Relaxed structures from a DFT study of randomly placed Si atoms on Mo sites in Mo2N (I41/amd); 12.0 per 100 lattice sites, or 18% of the Mo sites

They can include metastable forms, forms that only their symmetry keeps from distorting, and reference structures, such as a clean host or a free molecule. Many lattices were held, and may come from another functional. Learned potentials proposed many of the starting structures, and made any amorphous part.

A periodic cell (105 Mo, 64 N and 23 Si atoms), relaxed in PBEsol with the lattice free:
192
Lattice="-6.3647 -10.5671 -3.8415 10.6485 -6.3502 -3.8812 2.1146 -6.3857 11.66" pbc="T T T"
Mo 4.32 -16.836 -5.759
Mo 2.197 -14.772 -5.75
N 0.114 -14.544 -5.781
Mo 4.382 -12.693 -5.571
N 4.348 -14.796 -5.539
N 1.949 -10.562 -4.283
Mo -2.144 -12.748 -4.21
Mo 6.34 -12.686 -3.969
Mo 8.554 -10.494 -3.982
Mo 6.534 -8.442 -4.047
N -2.207 -10.677 -3.896
Mo -0.08 -10.682 -3.861
N 6.435 -10.543 -3.927
N 6.348 -14.783 -3.789
Mo 2.035 -12.688 -3.836
Si 4.516 -10.59 -3.82
Mo -4.281 -10.537 -3.792
Mo 0.065 -14.863 -3.74
N 2.164 -14.844 -3.611
Mo 8.542 -6.319 -3.541
Mo 4.285 -14.635 -3.41
N 2.134 -8.535 -2.627
Mo 4.271 -17.173 -2.209
Mo 4.228 -8.65 -2.219
Mo -4.228 -12.704 -2.081
N -2.13 -12.705 -2.065
Mo -0.053 -12.679 -2.101
Mo 2.137 -10.512 -2.108
Mo 0.055 -8.508 -2.094
Si 4.135 -4.198 -2.111
Si 3.908 -12.612 -2.038
Mo -4.229 -8.482 -1.989
N 6.403 -8.498 -1.974
Mo 8.544 -8.544 -2.046
N 2.149 -16.917 -1.9
N 6.323 -16.868 -1.874
N 6.557 -12.697 -1.927
N -2.097 -8.499 -1.91
N 2.13 -4.373 -1.872
Mo 8.592 -12.683 -1.849
Mo -2.072 -10.578 -1.834
Mo 6.539 -10.614 -1.798
Mo -2.196 -6.391 -1.789
Si 2.324 -14.993 -1.721
Mo 6.6 -14.795 -1.736
Mo 2.051 -6.618 -1.726
Si 6.464 -6.599 -1.733
N 2.057 -13.167 -1.642
Mo 4.414 -6.376 -0.417
N 4.437 -12.791 -0.268
Mo 4.35 -10.665 -0.329
Mo -0.048 -10.558 -0.211
Mo 8.396 -6.383 -0.167
N 4.261 -16.926 -0.119
Si -0.086 -14.872 -0.094
Mo 4.458 -14.863 -0.06
Si 1.886 -12.243 -0.097
N 4.272 -8.517 -0.05
N 0.044 -4.257 -0.139
N 4.283 -4.296 -0.095
N 0.135 -12.847 -0.005
N -4.142 -12.598 -0.049
Mo -4.101 -10.56 -0.047
Mo 8.441 -10.64 -0.04
N -0.065 -8.494 0.003
N 8.562 -8.529 0.041
Mo -0.098 -6.366 -0.029
Mo -0.073 -2.172 -0.009
Mo 4.078 -19.017 0.114
Mo 6.451 -12.697 0.073
Mo -2.087 -12.618 0.051
Si 10.468 -8.571 0.148
Mo 6.358 -8.495 0.149
Mo 6.512 -16.861 0.191
Mo 2.135 -16.658 0.231
N 9.197 -12.586 0.164
Mo -2.101 -8.494 0.159
Si 2.279 -8.428 0.192
Mo 2.156 -4.242 0.165
Mo 2.136 -10.651 1.69
N 4.274 -6.384 1.748
Mo 6.324 -19.167 1.81
N -0.015 -14.792 1.772
Mo -2.124 -14.732 1.81
Mo 4.175 -12.797 1.819
N 4.184 -10.594 1.77
Mo 6.305 -10.637 1.842
Mo 6.335 -6.476 1.775
Mo 2.195 -6.3 1.809
Si 2.434 -14.762 1.867
Mo 6.426 -14.762 1.911
Mo -2.102 -10.577 1.941
N -0.032 -10.564 1.851
Mo 0.001 -4.181 1.934
Mo 2.08 -18.974 2.03
Mo 4.39 -16.976 1.956
N 8.549 -14.833 2.046
Mo -0.075 -16.96 2.1
N 4.34 -14.86 2.123
Mo -0.078 -12.69 2.072
Mo 8.467 -12.667 2.142
Mo -4.148 -12.603 2.06
N 8.389 -10.574 2.064
Mo 0.21 -8.482 2.125
Mo 4.14 -8.501 2.103
N 0.107 -6.295 2.06
Mo 4.312 -4.236 2.058
Mo 8.405 -8.467 2.177
N 0.031 -2.075 2.15
N 4.219 -19.019 2.336
Si 10.716 -10.484 2.285
N 2.154 -14.77 3.7
Mo 6.297 -12.71 3.737
Mo 6.53 -16.957 3.775
Mo 2.049 -16.867 3.8
Mo -2.058 -12.641 3.771
Mo 2.074 -12.62 3.776
Si 2.133 -8.916 3.814
Mo 6.277 -8.484 3.764
Mo 2.225 -4.105 3.797
N 6.371 -19.1 3.888
N -2.156 -14.766 3.891
Mo -0.039 -14.827 3.893
Mo 10.548 -12.616 3.863
Mo 0.084 -10.706 3.893
Mo 4.124 -10.698 3.881
N 6.228 -10.63 3.902
Mo -2.047 -8.41 3.852
N 6.335 -6.353 3.879
Mo 4.156 -6.282 3.869
N 1.935 -6.128 3.905
Mo 6.469 -21.218 4.015
Si -4.008 -14.753 4.037
N 6.368 -14.839 4.012
Si 0.239 -6.784 3.961
Mo 8.475 -14.763 4.143
Mo 8.394 -10.564 4.13
N -2.035 -10.529 4.071
Si 4.307 -19.112 4.193
N 2.305 -18.972 4.177
Mo 4.276 -14.991 4.201
N 10.507 -10.548 4.285
N 2.079 -10.61 4.592
Mo 4.163 -8.312 5.525
N 2.03 -8.23 5.532
Si 4.542 -17.048 5.551
Mo 8.587 -17.069 5.664
Mo -0.142 -16.877 5.705
N -2.365 -16.928 5.788
N 1.896 -16.915 5.792
Mo 1.963 -14.836 5.813
Mo -0.035 -12.816 5.789
N -2.166 -12.69 5.834
N 2.078 -12.69 5.844
N 6.264 -12.691 5.813
N 6.405 -16.934 5.945
Mo 4.206 -12.863 5.896
N 6.254 -8.475 5.855
Mo -2.029 -14.81 6.009
Mo 8.361 -12.684 5.951
N 10.542 -12.601 5.958
Mo 6.371 -10.551 5.958
Mo -0.032 -8.258 5.977
Mo 2.133 -6.245 6.017
N 2.035 -4.116 5.985
Si 2.116 -19.135 6.084
Si 10.549 -10.736 6.127
Mo 6.35 -14.76 6.164
Si 10.595 -14.499 6.19
Mo -1.869 -10.565 6.188
Si 2.232 -10.79 6.354
Si 4.089 -15.081 7.262
Mo 4.229 -6.349 7.525
Mo 2.138 -8.573 7.596
N 4.294 -8.428 7.602
Mo -0.067 -14.904 7.692
Mo 4.266 -10.566 7.699
Mo 8.522 -10.556 7.695
Si 0.03 -10.204 7.739
N 0.029 -12.879 7.853
Mo -2.136 -12.811 7.895
Mo 2.142 -12.811 7.942
N 4.332 -12.626 7.939
Mo 6.438 -12.545 7.93
Mo 6.4 -8.512 7.956
N 8.535 -12.669 8.088
N 0.053 -8.375 8.243
N 0.03 -10.752 9.465
Mo 2.147 -10.825 9.478
Si 2.25 -6.895 9.6
Mo 4.188 -8.59 9.704
N 2.049 -6.349 11.383

A periodic cell (105 Mo, 64 N and 23 Si atoms), relaxed in PBEsol with the lattice free:
192
Lattice="-8.3948 4.2488 -7.5659 8.5565 4.2607 -7.7383 0.0688 -12.8375 -7.6931" pbc="T T T"
N 0.22 -2.327 -21.111
Mo 0.23 -4.378 -20.807
Si 2.312 -4.525 -19.424
Mo -1.896 -4.435 -19.06
Mo 0.177 -2.063 -19.075
Mo 0.251 2.081 -18.886
N -1.899 -2.138 -18.847
N 2.357 -4.327 -17.582
Si 4.597 -4.345 -17.648
Mo -4.113 -4.389 -17.504
Mo 0.251 -4.327 -17.424
N 2.341 -0.097 -17.364
N -1.872 0.042 -17.321
Mo 0.253 4.143 -17.309
Mo 2.335 -6.471 -17.196
Mo 2.279 -2.201 -17.175
Mo 0.238 0.012 -17.156
Mo -2.06 -6.299 -17.109
N -2.028 -4.114 -16.979
Si -1.84 -2.215 -16.973
N 4.42 -4.274 -15.755
Mo 0.285 -6.478 -15.62
Mo 4.456 -6.385 -15.614
Si -4.075 -2.464 -15.465
Mo 0.232 -2.195 -15.49
Mo 4.37 -2.202 -15.452
Mo 0.348 6.488 -15.533
Mo -4.214 -6.37 -15.437
N -4.265 -4.292 -15.394
Mo 2.234 -4.315 -15.415
Mo 2.315 -8.561 -15.265
Mo 6.502 -8.584 -15.254
N 4.426 -8.499 -15.3
N 0.146 -4.335 -15.341
N -3.97 0.046 -15.264
Si 0.27 1.84 -15.312
Mo 2.257 4.236 -15.324
N 0.181 4.458 -15.324
Si -2.314 -8.564 -15.157
Mo 6.462 -4.263 -15.165
Mo 2.312 -0.184 -15.205
Mo -1.902 0.033 -15.19
Si -6.118 -8.59 -15.066
Si -1.736 -4.437 -15.143
Si -1.907 4.339 -15.095
N 0.215 -0.139 -14.943
Mo -1.981 -6.474 -13.767
Mo -2.001 -2.379 -13.791
Mo -1.871 2.155 -13.728
Mo 2.254 2.192 -13.661
Mo 4.227 -4.273 -13.575
Si 6.224 -2.263 -13.562
Mo -1.908 6.414 -13.578
Mo 2.292 6.373 -13.625
Mo -6.243 -6.639 -13.497
N 0.127 -6.402 -13.516
Mo 2.285 -6.408 -13.545
N 4.385 -6.379 -13.535
Mo -6.086 -2.188 -13.539
N -4.019 -2.234 -13.542
N 4.39 2.108 -13.549
N 0.171 2.199 -13.463
Mo 0.096 -8.533 -13.366
Mo 6.514 -6.572 -13.423
N -4.075 -6.503 -13.374
N 0.103 -2.225 -13.394
N -4.031 2.022 -13.438
N 0.175 6.393 -13.413
Mo -4.098 -4.38 -13.315
Mo 2.281 -2.267 -13.303
N 4.368 -2.155 -13.288
Mo -4.17 -0.054 -13.319
Mo 0.132 4.266 -13.308
Mo 4.363 -8.499 -13.218
Mo 0.203 -4.298 -13.203
Mo 4.274 -0.02 -13.243
Si 0.224 -0.315 -13.095
Mo -4.093 -8.605 -13.047
Mo 6.552 -4.32 -11.842
Mo -6.354 -0.08 -11.764
Mo -1.938 -0.089 -11.839
Si 2.185 -8.456 -11.747
Si -1.87 -8.406 -11.746
Mo -6.21 -4.334 -11.74
N -1.991 -2.201 -11.665
N 2.148 -10.255 -11.592
N -1.99 -6.469 -11.585
N 6.482 -2.198 -11.602
N -2.065 2.033 -11.628
N 2.156 2.113 -11.575
N 6.42 2.099 -11.588
Mo -2.227 4.175 -11.573
Mo 2.229 4.229 -11.612
Mo -2.024 -4.318 -11.502
Mo 2.165 0.005 -11.474
Mo 6.441 -0.026 -11.514
Mo 4.339 2.129 -11.455
N -2.068 6.319 -11.494
N 2.191 6.354 -11.538
Mo 0.07 -10.679 -11.429
N -6.26 -6.37 -11.448
Mo 0.156 -6.361 -11.423
N 2.266 -6.434 -11.416
Mo 4.402 -6.323 -11.429
Mo 2.174 -4.354 -11.392
N -6.231 -2.203 -11.363
Mo -4.168 -2.238 -11.448
Mo 4.374 6.264 -11.411
Mo -4.152 -6.37 -11.311
Mo 0.145 -2.213 -11.251
Mo -4.218 2.091 -11.311
Mo 0.04 2.225 -11.326
Mo 0.049 6.159 -11.289
Mo 4.356 -2.132 -11.159
N 2.256 -2.171 -11.137
N -2.071 -8.542 -9.795
N 2.175 -8.426 -9.784
N -2.025 0.002 -9.762
Mo 4.439 -4.403 -9.654
Mo -4.136 -4.299 -9.657
Mo -4.113 0.022 -9.732
N -6.225 0.122 -9.711
Mo 0.017 0.067 -9.655
Si -0.269 4.218 -9.677
Mo 4.386 4.204 -9.671
Mo -4.312 4.292 -9.696
Mo 2.13 -10.668 -9.565
Mo 0.091 -4.344 -9.637
Mo -2.095 -2.225 -9.581
Mo 4.361 0.056 -9.635
Si -6.3 1.993 -9.588
Mo 6.425 2.115 -9.551
N 2.335 4.238 -9.574
N 6.565 4.246 -9.61
Mo -2.001 -10.71 -9.536
Mo 0.089 -8.487 -9.54
Mo -1.961 -6.337 -9.491
Mo -2.109 2.149 -9.549
Mo 2.298 2.102 -9.503
N -2.022 -4.266 -9.353
Si -6.307 -2.386 -9.411
Mo 6.705 -2.134 -9.402
N 2.225 -0.075 -9.35
N 6.518 0.02 -9.362
Mo 2.27 -6.351 -9.33
N -2.152 4.331 -9.305
N 2.212 -4.165 -9.205
Si 2.217 -2.245 -9.241
N -6.312 4.384 -9.158
Mo -4.311 -2.163 -7.891
Mo 4.445 -2.152 -7.95
Mo -4.324 2.061 -7.852
Mo 0.092 2.202 -7.92
N 0.196 4.277 -7.852
Mo -0.012 -10.677 -7.827
Mo 0.014 -6.442 -7.75
Mo -0.033 -2.133 -7.824
Mo 4.352 2.176 -7.816
N 0.039 -12.746 -7.718
Mo 2.036 -8.705 -7.685
N -4.136 -0.056 -7.656
N -4.094 -4.299 -7.571
Mo -2.023 -0.051 -7.646
N 0.099 0.011 -7.598
N 4.598 0.043 -7.555
N -4.241 4.245 -7.601
N 0.107 -4.277 -7.541
Si 1.971 0.143 -7.521
N -0.024 -8.565 -7.38
Mo -2.01 -4.436 -7.203
Si 1.918 -4.277 -7.243
Mo 2.22 -1.962 -6.007
Mo 2.186 2.123 -5.952
Mo -2.065 2.219 -6.047
Mo -2.045 -2.017 -5.892
N 0.081 -1.976 -5.798
Si 4.373 -0.337 -5.784
N -4.147 2.113 -5.764
N 0.046 2.177 -5.82
N 4.328 2.308 -5.823
N 0.141 -6.451 -5.705
Mo -4.209 -0.034 -5.597
Si 0.048 -8.3 -5.529
Mo 0.189 0.055 -5.454
Si -0.16 -4.591 -5.369
Si 2.412 0.059 -4.26
N 2.084 -2.307 -3.914
Mo -2.066 0.035 -3.908
N -2.093 2.119 -3.915
Mo 4.18 2.053 -3.806
Mo 0.003 -2.251 -3.732
Mo 0.096 0.052 -2.134

A periodic cell (105 Mo, 64 N and 23 Si atoms), relaxed in PBEsol with the lattice free:
192
Lattice="-8.498 8.5326 0.0004 2.1953 2.2054 -11.587 -10.5695 -10.6115 -3.7128" pbc="T T T"
Mo -10.547 -2.168 -13.643
Si -10.505 2.374 -13.559
Si -6.175 -2.284 -13.478
Mo -14.777 -1.953 -13.481
N -8.421 -2.03 -13.538
Mo -14.755 2.176 -13.531
N -8.359 -6.219 -13.389
Mo -10.472 -6.273 -13.302
Mo -12.536 -4.149 -13.296
N -4.36 -2.119 -13.329
N -12.616 -2.035 -13.267
Mo -12.708 0.076 -13.29
N -12.668 2.174 -13.322
Mo -8.357 -8.361 -13.225
Mo -8.455 -4.126 -13.22
Mo -12.655 4.299 -13.209
Si -8.314 -0.132 -13.057
Mo -1.914 -0.024 -11.862
Si -10.494 4.732 -11.925
Si -10.439 0.071 -11.751
Mo -6.254 0.129 -11.753
N -6.254 2.199 -11.833
Mo -1.992 4.314 -11.815
Mo -6.313 8.556 -11.764
N -10.502 1.95 -11.716
N -2.008 2.158 -11.696
Mo -10.514 -4.112 -11.575
N -6.295 -2.022 -11.611
Mo -8.37 2.056 -11.583
Mo -4.122 2.205 -11.594
N -6.305 10.669 -11.574
N -6.264 -6.28 -11.463
Mo -6.264 -4.168 -11.503
N -10.555 -1.975 -11.457
Mo -14.783 0.136 -11.491
Mo -6.419 4.195 -11.536
Mo -4.16 6.52 -11.463
N -14.794 -2.003 -11.415
Mo 0.084 2.171 -11.425
N -6.271 6.424 -11.375
N -10.492 6.487 -11.364
Mo -8.451 -6.276 -11.315
Mo -8.428 -2.053 -11.345
Mo -4.134 -2.031 -11.315
Mo -12.674 2.224 -11.276
Mo -8.353 6.464 -11.276
Mo -12.682 -1.976 -11.207
N -10.481 -6.223 -11.115
N -10.467 4.313 -10.184
Mo -4.119 4.243 -9.882
Mo -4.113 0.12 -9.796
Si -12.401 0.224 -9.803
N -10.504 0.16 -9.78
N -2.036 -0.026 -9.74
Mo 0.063 0.182 -9.698
Mo -6.215 2.164 -9.681
N -2.031 4.326 -9.664
Mo -12.551 4.367 -9.652
N -6.293 8.725 -9.729
Mo -12.656 -4.054 -9.553
N -10.553 -4.024 -9.576
Mo -8.409 -4.035 -9.585
Mo -16.932 -0.022 -9.635
N -6.267 0.075 -9.625
Mo -8.386 0.177 -9.592
Mo -2.059 2.206 -9.614
Si -6.003 6.184 -9.554
Mo -6.335 -2.074 -9.502
Mo -10.432 2.316 -9.547
Mo -8.475 4.176 -9.524
Mo -6.367 -6.298 -9.398
N -6.271 -4.179 -9.425
N -14.899 0.089 -9.45
N -6.257 4.31 -9.366
Mo -14.855 -2.064 -9.345
Mo -10.507 -2.001 -9.33
Mo -10.428 6.289 -9.29
Si -10.597 -6.552 -9.233
Si -8.086 6.491 -8.406
Si -12.714 -1.803 -7.97
N -12.629 0.049 -7.901
Mo -4.03 2.218 -7.9
N -4.005 4.349 -7.88
Mo -4.098 6.46 -7.93
Mo -12.7 -6.353 -7.821
Mo -8.524 -6.325 -7.802
Mo -12.792 2.177 -7.751
Mo 0.038 2.235 -7.845
Mo -16.986 -2.134 -7.72
N -4.253 0.116 -7.736
Mo -6.374 8.635 -7.663
Mo -10.605 -4.337 -7.564
N -4.303 -4.172 -7.57
Mo -8.402 -2.005 -7.611
Mo -4.289 -1.978 -7.588
N -16.908 0.05 -7.564
Mo -6.401 0.012 -7.581
Mo -10.392 0.159 -7.624
Mo -2.098 0.163 -7.64
N -0.016 0.204 -7.631
Mo -14.788 -4.309 -7.527
N -12.705 -4.326 -7.513
N -8.483 -4.209 -7.526
Mo -8.294 2.022 -7.526
Si -6.368 4.127 -7.513
Si -10.853 4.344 -7.52
Mo -2.008 4.376 -7.492
Mo -6.374 -4.172 -7.36
Mo -14.783 0.159 -7.448
N -8.145 4.085 -7.399
Mo -10.563 -8.48 -7.344
N -8.41 -0.023 -6.935
Mo -6.38 6.435 -6.157
Mo -10.672 -2.12 -6.119
N -12.705 -2.03 -6.06
Si -6.181 2.151 -5.905
Mo -10.594 2.361 -5.915
Mo -4.424 4.277 -5.852
N -4.279 6.423 -5.876
Mo -6.347 -6.33 -5.773
N -12.667 -6.181 -5.751
Mo -14.756 -2.097 -5.847
Mo -6.399 -2.128 -5.78
N -4.29 2.145 -5.8
Mo -2.114 2.058 -5.759
N -0.009 2.164 -5.774
Mo -10.565 6.434 -5.831
N -8.473 6.478 -5.812
N -8.446 -6.32 -5.731
Mo -10.585 -6.242 -5.692
N -16.895 -2.075 -5.661
Mo -4.118 0.011 -5.668
Mo -12.489 0.167 -5.688
Si -8.561 4.625 -5.715
N -12.683 2.264 -5.621
Mo -8.466 8.555 -5.622
Mo -12.625 -4.129 -5.471
N -8.619 -2.011 -5.483
N -4.287 -2.049 -5.463
Mo -16.887 0.047 -5.504
Mo -8.62 -4.17 -5.45
Mo -4.252 -4.157 -5.448
N -8.653 1.807 -5.406
Si -8.606 -0.037 -5.12
N -6.212 1.95 -4.085
Si -6.311 0.037 -4.001
Mo -6.414 4.23 -4.049
N -6.389 6.348 -4.025
Mo -10.622 -8.515 -3.898
Mo -6.432 -4.226 -3.853
Si -10.714 -3.854 -3.87
Mo -1.986 0.03 -3.947
Mo -10.426 4.358 -3.947
Mo -14.864 -4.196 -3.761
N -14.862 -2.081 -3.782
N -6.6 -2.09 -3.784
Mo -12.826 -1.962 -3.821
Si -10.741 -0.31 -3.84
Mo -14.826 0.064 -3.831
N -10.675 2.305 -3.814
Mo -12.678 -6.463 -3.694
Mo -8.481 -6.411 -3.663
N -6.346 -6.368 -3.698
Si -3.932 -1.929 -3.694
Si -8.73 2.346 -3.697
Mo -4.173 2.299 -3.704
Mo -8.513 6.468 -3.677
N -10.58 -6.465 -3.645
Mo -16.961 -2.075 -3.614
N -2.125 -2.062 -3.602
N -2.084 2.176 -3.586
Mo -12.746 2.339 -3.495
Mo -8.525 -2.421 -3.276
N -10.688 -2.061 -3.275
Si -4.258 -3.946 -2.49
Mo -8.553 0.231 -2.384
Mo -4.334 -0.046 -2.2
N -6.482 0.002 -2.112
N -10.776 0.213 -2.079
Mo -4.21 4.339 -2.092
Mo -6.358 2.168 -1.997
N -6.287 4.28 -1.957
Mo -8.438 8.539 -2.047
N -2.134 0.122 -1.93
Mo -8.395 4.126 -1.906
Mo -6.329 6.402 -1.931
Mo -6.259 -2.166 -1.809
N -10.476 4.354 -1.833
Si -2.112 1.935 -1.723
Mo -10.57 2.242 -1.709
Si -10.496 6.176 -1.627
N -4.243 4.241 -0.045
